Relaxed structures from a DFT study of an adlayer of SiH on Rh(211)

They can include metastable forms and reference structures, such as a clean host or a free molecule. Learned potentials proposed many of the starting structures, and made any amorphous part.

A slab (H18Rh72Si18), relaxed in rev-vdW-DF2 with the first 36 atoms held:
108
Lattice="10.4379 0 0 -2.0876 10.227 0 0 0 25" pbc="T T F"
Rh 9.394 0.852 6
Rh 7.307 2.557 6
Rh 5.219 4.261 6
Rh 3.131 5.966 6
Rh 1.044 7.67 6
Rh -1.044 9.375 6
Rh 3.479 0 6.778
Rh 1.392 1.704 6.778
Rh -0.696 3.409 6.778
Rh 7.654 5.114 6.778
Rh 5.567 6.818 6.778
Rh 3.479 8.523 6.778
Rh 5.915 0.852 7.556
Rh 3.827 2.557 7.556
Rh 1.74 4.261 7.556
Rh -0.348 5.966 7.556
Rh 8.002 7.67 7.556
Rh 5.915 9.375 7.556
Rh 0 0 8.334
Rh 8.35 1.704 8.334
Rh 6.263 3.409 8.334
Rh 4.175 5.114 8.334
Rh 2.088 6.818 8.334
Rh 0 8.523 8.334
Rh 2.436 0.852 9.112
Rh 0.348 2.557 9.112
Rh 8.698 4.261 9.112
Rh 6.611 5.966 9.112
Rh 4.523 7.67 9.112
Rh 2.436 9.375 9.112
Rh 6.959 0 9.89
Rh 4.871 1.704 9.89
Rh 2.783 3.409 9.89
Rh 0.696 5.114 9.89
Rh -1.392 6.818 9.89
Rh 6.959 8.523 9.89
Rh 9.393 0.843 10.624
Rh 7.309 2.553 10.605
Rh 5.227 4.251 10.602
Rh 3.15 5.954 10.58
Rh 1.024 7.685 10.578
Rh -1.064 9.385 10.609
Rh 3.495 8.55 11.417
Rh 3.476 0.004 11.466
Rh 1.39 1.699 11.479
Rh -0.696 3.404 11.46
Rh 7.665 5.116 11.456
Rh 5.564 6.812 11.462
Rh 5.903 0.841 12.219
Rh 3.815 2.551 12.207
Rh 1.748 4.256 12.177
Rh -0.35 5.969 12.195
Rh 7.991 7.662 12.224
Rh 5.905 9.364 12.237
Rh 2.13 6.873 12.805
Rh 6.272 3.428 12.938
Rh -0.033 8.531 12.931
Rh 8.376 1.715 12.961
Rh 4.155 5.071 12.987
Rh 8.339 10.2 13.006
Rh 2.393 0.787 14.013
Rh 0.388 2.533 13.976
Rh 8.658 4.204 13.99
Rh 6.629 5.991 13.956
Rh 4.49 7.653 14
Rh 2.383 9.32 14.08
Rh 0.822 5.234 14.485
Rh 6.979 0.102 14.619
Rh 4.912 1.805 14.614
Si 3.04 5.982 14.831
Si 0.998 7.55 14.785
Si 9.277 0.813 14.993
Si 7.187 2.421 14.994
Si 5.227 4.2 14.958
Rh -1.221 6.96 14.969
Rh 7.073 8.692 15.002
Si -1.096 9.301 15.08
Rh 2.931 3.73 15.345
Si -0.372 3.761 15.779
Si 7.853 5.347 15.825
Si 5.733 7.025 15.835
Si 1.609 1.887 15.899
Si 3.622 0.243 15.992
Si 3.477 8.494 15.986
H 9.307 1.354 16.418
H 5.777 4.285 16.372
H 7.414 2.689 16.469
H -0.75 9.589 16.53
Si 4.16 2.358 16.78
H 2.704 7.516 16.861
Si 4.836 10.094 17.001
H 5.314 6.406 17.136
H 1.018 1.514 17.227
H 7.514 4.998 17.245
H 1.395 9.54 17.173
Si -0.616 6.799 17.291
Si 6.859 9.05 17.39
Si 2.363 4.335 17.626
H 0.612 7.591 17.649
H 6.222 0.836 17.911
H 5.009 2.778 17.938
Si 0.031 4.592 17.903
H 7.959 9.883 17.973
H 3.098 5.553 18.105
H 8.789 7.263 18.277
H 6.667 7.92 18.361
H 2.712 3.282 18.66
H -0.577 3.947 19.116

A slab (H18Rh72Si18), relaxed in rev-vdW-DF2 with the first 36 atoms held:
108
Lattice="10.4379 0 0 -2.0876 10.227 0 0 0 25" pbc="T T F"
Rh 9.394 0.852 6
Rh 7.307 2.557 6
Rh 5.219 4.261 6
Rh 3.131 5.966 6
Rh 1.044 7.67 6
Rh -1.044 9.375 6
Rh 3.479 0 6.778
Rh 1.392 1.704 6.778
Rh -0.696 3.409 6.778
Rh 7.654 5.114 6.778
Rh 5.567 6.818 6.778
Rh 3.479 8.523 6.778
Rh 5.915 0.852 7.556
Rh 3.827 2.557 7.556
Rh 1.74 4.261 7.556
Rh -0.348 5.966 7.556
Rh 8.002 7.67 7.556
Rh 5.915 9.375 7.556
Rh 0 0 8.334
Rh 8.35 1.704 8.334
Rh 6.263 3.409 8.334
Rh 4.175 5.114 8.334
Rh 2.088 6.818 8.334
Rh 0 8.523 8.334
Rh 2.436 0.852 9.112
Rh 0.348 2.557 9.112
Rh 8.698 4.261 9.112
Rh 6.611 5.966 9.112
Rh 4.523 7.67 9.112
Rh 2.436 9.375 9.112
Rh 6.959 0 9.89
Rh 4.871 1.704 9.89
Rh 2.783 3.409 9.89
Rh 0.696 5.114 9.89
Rh -1.392 6.818 9.89
Rh 6.959 8.523 9.89
Rh 9.39 0.847 10.596
Rh 7.303 2.552 10.596
Rh 5.215 4.256 10.596
Rh 3.128 5.961 10.596
Rh 1.04 7.665 10.596
Rh -1.048 9.37 10.596
Rh 3.48 0.001 11.468
Rh 1.392 1.705 11.468
Rh -0.696 3.41 11.468
Rh 7.655 5.114 11.469
Rh 5.567 6.819 11.469
Rh 3.48 8.523 11.468
Rh 5.903 0.837 12.199
Rh 3.815 2.542 12.199
Rh 1.727 4.246 12.199
Rh -0.36 5.951 12.199
Rh 7.99 7.655 12.199
Rh 5.903 9.36 12.2
Rh 0.012 0.015 12.926
Rh 8.363 1.719 12.926
Rh 6.275 3.424 12.926
Rh 4.187 5.128 12.926
Rh 2.1 6.833 12.925
Rh 0.012 8.537 12.925
Rh 2.392 0.798 14.039
Rh 0.304 2.503 14.037
Rh 8.654 4.207 14.04
Rh 6.567 5.912 14.039
Rh 4.479 7.616 14.038
Rh 2.392 9.321 14.038
Rh 7.035 0.093 14.695
Rh 4.948 1.798 14.694
Rh 2.86 3.502 14.696
Rh 0.772 5.208 14.694
Rh -1.315 6.912 14.693
Rh 7.035 8.616 14.695
Si 9.318 0.759 14.913
Si 7.231 2.464 14.914
Si 5.143 4.168 14.913
Si 3.056 5.873 14.914
Si 0.968 7.578 14.913
Si -1.119 9.282 14.913
Si 3.587 0.132 16.055
Si 1.499 1.836 16.052
Si -0.587 3.539 16.055
Si 7.762 5.244 16.056
Si 5.674 6.949 16.054
Si 3.587 8.654 16.054
H 9.488 0.965 16.394
H 7.398 2.669 16.395
H 5.311 4.375 16.394
H 3.224 6.079 16.395
H 1.136 7.784 16.394
H -0.951 9.488 16.394
Si 5.831 0.75 16.653
Si 3.744 2.453 16.653
Si 1.655 4.159 16.653
Si -0.433 5.863 16.653
Si 7.919 7.567 16.652
Si 5.831 9.272 16.654
H 0.882 1.078 17.19
H 9.23 2.783 17.19
H 7.141 4.486 17.191
H 5.055 6.191 17.19
H 2.967 7.897 17.19
H 0.88 9.599 17.19
H 6.373 1.414 17.882
H 4.286 3.118 17.881
H 2.198 4.823 17.881
H 0.111 6.528 17.879
H 8.462 8.231 17.88
H 6.374 9.935 17.881

A slab (H18Rh72Si18), relaxed in rev-vdW-DF2 with the first 36 atoms held:
108
Lattice="10.4379 0 0 -2.0876 10.227 0 0 0 25" pbc="T T F"
Rh 9.394 0.852 6
Rh 7.307 2.557 6
Rh 5.219 4.261 6
Rh 3.131 5.966 6
Rh 1.044 7.67 6
Rh -1.044 9.375 6
Rh 3.479 0 6.778
Rh 1.392 1.704 6.778
Rh -0.696 3.409 6.778
Rh 7.654 5.114 6.778
Rh 5.567 6.818 6.778
Rh 3.479 8.523 6.778
Rh 5.915 0.852 7.556
Rh 3.827 2.557 7.556
Rh 1.74 4.261 7.556
Rh -0.348 5.966 7.556
Rh 8.002 7.67 7.556
Rh 5.915 9.375 7.556
Rh 0 0 8.334
Rh 8.35 1.704 8.334
Rh 6.263 3.409 8.334
Rh 4.175 5.114 8.334
Rh 2.088 6.818 8.334
Rh 0 8.523 8.334
Rh 2.436 0.852 9.112
Rh 0.348 2.557 9.112
Rh 8.698 4.261 9.112
Rh 6.611 5.966 9.112
Rh 4.523 7.67 9.112
Rh 2.436 9.375 9.112
Rh 6.959 0 9.89
Rh 4.871 1.704 9.89
Rh 2.783 3.409 9.89
Rh 0.696 5.114 9.89
Rh -1.392 6.818 9.89
Rh 6.959 8.523 9.89
Rh 9.383 0.851 10.57
Rh 7.312 2.557 10.6
Rh 5.218 4.254 10.579
Rh 3.129 5.968 10.611
Rh 1.042 7.657 10.586
Rh -1.04 9.367 10.6
Rh 3.485 0.001 11.444
Rh 1.393 1.713 11.431
Rh -0.686 3.422 11.453
Rh 7.655 5.126 11.461
Rh 5.572 6.822 11.455
Rh 3.479 8.526 11.457
Rh 5.92 0.847 12.221
Rh 3.815 2.542 12.227
Rh 1.732 4.256 12.222
Rh -0.362 5.952 12.231
Rh 7.995 7.663 12.243
Rh 5.904 9.368 12.228
Rh 10.426 0.036 12.873
Rh 8.379 1.715 12.909
Rh 6.25 3.424 12.903
Rh 4.179 5.1 12.899
Rh 2.055 6.806 12.949
Rh 0.018 8.491 12.913
Rh 2.38 0.817 13.945
Rh 2.423 9.364 13.949
Rh 0.334 2.586 13.969
Rh 6.55 5.967 14.01
Rh 4.497 7.689 14.033
Rh 8.692 4.291 14.055
Rh 7.028 8.661 14.706
Rh 4.962 1.78 14.797
Si 7.276 2.554 14.794
Si 3.155 5.9 14.807
Si -1.143 9.304 14.77
Rh 7.137 0.228 14.913
Rh 2.934 3.534 14.869
Rh -1.221 7.001 14.95
Si 9.405 0.776 14.972
Si 5.213 4.142 14.951
Si 1.044 7.668 15.026
Rh 0.948 5.344 15.144
Si 3.6 0.192 15.802
Si 1.542 1.916 15.818
Si -0.444 3.707 15.867
Si 7.82 5.447 15.869
Si 3.725 8.887 15.855
Si 5.528 6.831 15.964
H 9.643 1.063 16.438
H 5.662 4.191 16.412
H 1.326 8.034 16.46
H 7.477 2.813 16.588
H 4.584 5.971 16.819
H 1.06 1.216 17.045
Si 7.069 1.335 17.009
Si 6.854 8.333 17.091
H 0.958 9.881 17.074
H 9.609 3.229 17.238
Si 4.886 2.016 17.332
Si 3.111 3.57 17.323
H 7.584 4.95 17.266
Si -1.413 7.559 17.28
H 3.359 8.545 17.271
Si 1.632 5.406 17.44
H -0.633 8.78 17.693
H 2.208 6.7 17.927
H 8.061 1.104 18.113
H 2.241 2.626 18.13
H 6.189 9.192 18.122
H 4.368 0.994 18.318
H -1.095 6.524 18.322
H 0.643 4.98 18.489

A slab (H18Rh72Si18), relaxed in rev-vdW-DF2 with the first 36 atoms held:
108
Lattice="10.4379 0 0 -2.0876 10.227 0 0 0 25" pbc="T T F"
Rh 9.394 0.852 6
Rh 7.307 2.557 6
Rh 5.219 4.261 6
Rh 3.131 5.966 6
Rh 1.044 7.67 6
Rh -1.044 9.375 6
Rh 3.479 0 6.778
Rh 1.392 1.704 6.778
Rh -0.696 3.409 6.778
Rh 7.654 5.114 6.778
Rh 5.567 6.818 6.778
Rh 3.479 8.523 6.778
Rh 5.915 0.852 7.556
Rh 3.827 2.557 7.556
Rh 1.74 4.261 7.556
Rh -0.348 5.966 7.556
Rh 8.002 7.67 7.556
Rh 5.915 9.375 7.556
Rh 0 0 8.334
Rh 8.35 1.704 8.334
Rh 6.263 3.409 8.334
Rh 4.175 5.114 8.334
Rh 2.088 6.818 8.334
Rh 0 8.523 8.334
Rh 2.436 0.852 9.112
Rh 0.348 2.557 9.112
Rh 8.698 4.261 9.112
Rh 6.611 5.966 9.112
Rh 4.523 7.67 9.112
Rh 2.436 9.375 9.112
Rh 6.959 0 9.89
Rh 4.871 1.704 9.89
Rh 2.783 3.409 9.89
Rh 0.696 5.114 9.89
Rh -1.392 6.818 9.89
Rh 6.959 8.523 9.89
Rh 9.395 0.845 10.591
Rh 7.312 2.553 10.607
Rh 5.217 4.26 10.573
Rh 3.128 5.968 10.606
Rh 1.039 7.66 10.602
Rh -1.044 9.373 10.6
Rh 3.485 0.003 11.437
Rh 1.395 1.719 11.44
Rh -0.693 3.412 11.456
Rh 7.65 5.121 11.458
Rh 5.574 6.819 11.458
Rh 3.481 8.515 11.46
Rh 5.917 0.839 12.211
Rh 3.826 2.544 12.214
Rh 1.726 4.255 12.228
Rh -0.368 5.951 12.215
Rh 8.001 7.666 12.216
Rh 5.909 9.368 12.214
Rh 0.009 0.04 12.919
Rh 8.351 1.685 12.939
Rh 6.25 3.397 12.892
Rh 4.188 5.087 12.893
Rh 0.03 8.535 12.926
Rh 2.054 6.796 12.969
Rh 2.43 0.861 13.916
Rh 2.457 9.396 13.941
Rh 0.32 2.587 13.975
Rh 8.674 4.253 14.018
Rh 6.577 5.88 14.009
Rh 4.501 7.642 14.021
Rh 7.011 8.63 14.628
Rh -1.256 6.903 14.725
Si 7.282 2.548 14.824
Rh 2.9 3.514 14.828
Si 3.146 5.909 14.809
Rh 5.031 1.869 14.877
Si -1.118 9.282 14.86
Si 9.415 0.763 14.974
Si 5.15 4.221 14.964
Si 1 7.643 14.957
Rh 7.165 0.242 15.093
Rh 0.91 5.272 15.201
Si 3.66 0.25 15.783
Si 1.551 1.924 15.79
Si 3.697 8.817 15.824
Si -0.622 3.61 15.924
Si 5.836 7.038 15.925
Si 7.681 5.218 16.079
H -0.887 9.552 16.331
H 9.893 0.85 16.398
H 5.132 4.628 16.441
H 1.14 8.032 16.411
H 3.538 6.181 16.606
Si 7.96 7.734 16.597
Si -0.658 5.906 16.828
H 0.982 9.898 17.024
H 1.151 1.338 17.1
H 7.007 4.284 17.065
H 9.59 2.862 17.199
Si 2.282 5.455 17.162
H 5.102 6.901 17.23
H 3.238 8.374 17.182
Si 5.162 1.936 17.332
Si 3.31 3.405 17.321
Si 7.212 0.758 17.426
H 8.328 8.419 17.88
H 8.403 1.491 17.954
H 4.389 0.89 18.111
H -0.373 6.471 18.183
H 2.389 2.69 18.284
H 1.897 6.384 18.282
H 4.888 9.877 18.42

A slab (H19Rh72Si19), relaxed in rev-vdW-DF2 with the first 36 atoms held:
110
Lattice="10.4379 0 0 -2.0876 10.227 0 0 0 25" pbc="T T F"
Rh 9.394 0.852 6
Rh 7.307 2.557 6
Rh 5.219 4.261 6
Rh 3.131 5.966 6
Rh 1.044 7.67 6
Rh -1.044 9.375 6
Rh 3.479 0 6.778
Rh 1.392 1.704 6.778
Rh -0.696 3.409 6.778
Rh 7.654 5.114 6.778
Rh 5.567 6.818 6.778
Rh 3.479 8.523 6.778
Rh 5.915 0.852 7.556
Rh 3.827 2.557 7.556
Rh 1.74 4.261 7.556
Rh -0.348 5.966 7.556
Rh 8.002 7.67 7.556
Rh 5.915 9.375 7.556
Rh 0 0 8.334
Rh 8.35 1.704 8.334
Rh 6.263 3.409 8.334
Rh 4.175 5.114 8.334
Rh 2.088 6.818 8.334
Rh 0 8.523 8.334
Rh 2.436 0.852 9.112
Rh 0.348 2.557 9.112
Rh 8.698 4.261 9.112
Rh 6.611 5.966 9.112
Rh 4.523 7.67 9.112
Rh 2.436 9.375 9.112
Rh 6.959 0 9.89
Rh 4.871 1.704 9.89
Rh 2.783 3.409 9.89
Rh 0.696 5.114 9.89
Rh -1.392 6.818 9.89
Rh 6.959 8.523 9.89
Rh 9.386 0.845 10.597
Rh 7.311 2.558 10.602
Rh 5.218 4.26 10.564
Rh 3.132 5.97 10.602
Rh 1.039 7.661 10.597
Rh -1.046 9.372 10.596
Rh 3.489 0.002 11.434
Rh 1.392 1.715 11.434
Rh 9.736 3.407 11.463
Rh 7.653 5.122 11.469
Rh 5.576 6.818 11.469
Rh 3.479 8.516 11.463
Rh 5.917 0.835 12.217
Rh 3.817 2.545 12.205
Rh 1.722 4.26 12.217
Rh -0.365 5.953 12.212
Rh 7.998 7.665 12.218
Rh 5.906 9.355 12.212
Rh 0.007 0.035 12.915
Rh 6.232 3.414 12.882
Rh 4.186 5.084 12.882
Rh 0.034 8.536 12.916
Rh 8.337 1.679 12.956
Rh 2.065 6.799 12.957
Rh 2.44 0.857 13.889
Rh 0.336 2.606 13.969
Rh 6.563 5.908 14.043
Rh 2.487 9.373 13.97
Rh 8.661 4.24 14.058
Rh 4.51 7.629 14.059
Rh -1.253 6.91 14.702
Rh 7.022 8.677 14.701
Rh 4.973 1.842 14.821
Si 7.236 2.584 14.798
Rh 2.897 3.536 14.821
Si 3.172 5.902 14.798
Si 9.412 0.815 14.941
Si 1.005 7.681 14.942
Si -1.115 9.287 14.854
Si 5.159 4.188 14.965
Rh 7.119 0.283 15.158
Rh 0.941 5.327 15.159
Si 3.638 0.206 15.766
Si 1.562 1.899 15.766
Si -0.551 3.666 15.932
Si 3.704 8.717 15.934
Si 7.744 5.3 16.066
Si 5.732 6.943 16.067
H -0.882 9.57 16.316
H 9.778 0.96 16.402
H 1.074 8.068 16.403
H 5.288 4.348 16.473
Si 7.992 7.658 16.611
H 7.471 2.976 16.687
H 3.509 6.213 16.692
Si -0.572 5.941 16.821
Si 5.936 9.151 16.82
H 1.147 1.234 17.035
H 0.982 9.897 17.036
Si 7.071 1.591 17.184
H 9.74 2.885 17.206
H 7.033 4.629 17.2
Si 2.232 5.542 17.185
H 5.221 6.109 17.201
H 2.968 8.419 17.209
Si 4.831 1.965 17.35
Si 3.04 3.42 17.351
H 8.527 8.313 17.846
H -0.293 6.608 18.127
H 6.529 9.556 18.129
H 4.408 0.89 18.324
H 8.012 1.409 18.341
H 2.071 2.794 18.326
H 1.861 6.424 18.343

A slab (H19Rh72Si19), relaxed in rev-vdW-DF2 with the first 36 atoms held:
110
Lattice="10.4379 0 0 -2.0876 10.227 0 0 0 25" pbc="T T F"
Rh 9.394 0.852 6
Rh 7.307 2.557 6
Rh 5.219 4.261 6
Rh 3.131 5.966 6
Rh 1.044 7.67 6
Rh -1.044 9.375 6
Rh 3.479 0 6.778
Rh 1.392 1.704 6.778
Rh -0.696 3.409 6.778
Rh 7.654 5.114 6.778
Rh 5.567 6.818 6.778
Rh 3.479 8.523 6.778
Rh 5.915 0.852 7.556
Rh 3.827 2.557 7.556
Rh 1.74 4.261 7.556
Rh -0.348 5.966 7.556
Rh 8.002 7.67 7.556
Rh 5.915 9.375 7.556
Rh 0 0 8.334
Rh 8.35 1.704 8.334
Rh 6.263 3.409 8.334
Rh 4.175 5.114 8.334
Rh 2.088 6.818 8.334
Rh 0 8.523 8.334
Rh 2.436 0.852 9.112
Rh 0.348 2.557 9.112
Rh 8.698 4.261 9.112
Rh 6.611 5.966 9.112
Rh 4.523 7.67 9.112
Rh 2.436 9.375 9.112
Rh 6.959 0 9.89
Rh 4.871 1.704 9.89
Rh 2.783 3.409 9.89
Rh 0.696 5.114 9.89
Rh -1.392 6.818 9.89
Rh 6.959 8.523 9.89
Rh 9.38 0.837 10.609
Rh 7.315 2.551 10.614
Rh 5.223 4.263 10.561
Rh 3.133 5.973 10.589
Rh 1.036 7.661 10.597
Rh -1.05 9.369 10.602
Rh 3.483 0.005 11.444
Rh 1.382 1.704 11.442
Rh 9.736 3.395 11.47
Rh 7.655 5.124 11.465
Rh 5.579 6.829 11.461
Rh 3.476 8.526 11.459
Rh 5.916 0.835 12.213
Rh 3.833 2.545 12.162
Rh 1.725 4.264 12.178
Rh -0.359 5.957 12.21
Rh 7.983 7.655 12.235
Rh 5.893 9.333 12.25
Rh 10.422 0.013 12.933
Rh 6.247 3.409 12.888
Rh 4.232 5.139 12.866
Rh 2.093 6.826 12.943
Rh 0.022 8.537 12.924
Rh 8.326 1.65 13.002
Rh 2.391 0.835 13.922
Rh 2.471 9.412 13.94
Rh 0.328 2.527 14.028
Rh 8.672 4.24 13.976
Rh 6.553 5.899 14.134
Rh 4.505 7.653 14.238
Rh 2.843 3.449 14.43
Rh -1.282 6.897 14.712
Si 7.233 2.622 14.831
Si 3.074 5.768 14.773
Rh 7.025 8.669 14.769
Rh 4.948 1.862 14.854
Si 5.092 4.186 14.941
Si 0.997 7.588 14.882
Si -1.101 9.277 14.885
Si 9.453 0.801 15.026
Rh 0.824 5.186 14.978
Rh 7.156 0.375 15.315
H 3.849 7.059 15.653
Si 3.571 0.213 15.783
Si -0.622 3.552 15.922
Si 1.697 2.092 15.974
Si 3.608 8.954 15.954
Si 7.711 5.151 16.075
Si 5.83 6.939 16.27
H 1.234 7.9 16.335
H 5.007 4.473 16.427
H -0.856 9.518 16.355
H 9.892 0.902 16.466
Si 8.057 7.588 16.664
Si -0.558 5.806 16.762
Si 2.292 5.421 16.943
Si 6.017 9.19 16.924
H 1.183 1.067 16.965
H 0.974 9.743 16.998
H 7.001 4.29 17.097
H 9.714 2.831 17.23
Si 4.728 2.128 17.262
H 5.028 6.154 17.274
H 3.062 8.542 17.285
Si 6.891 1.335 17.577
Si 2.799 3.349 17.739
H 2.097 6.558 17.902
H 8.61 8.203 17.911
H 4.193 0.93 18.037
H 6.87 9.73 18.033
H 8.019 2.188 18.055
H -0.263 6.312 18.137
H 6.719 0.281 18.649
H 2.295 3.038 19.126
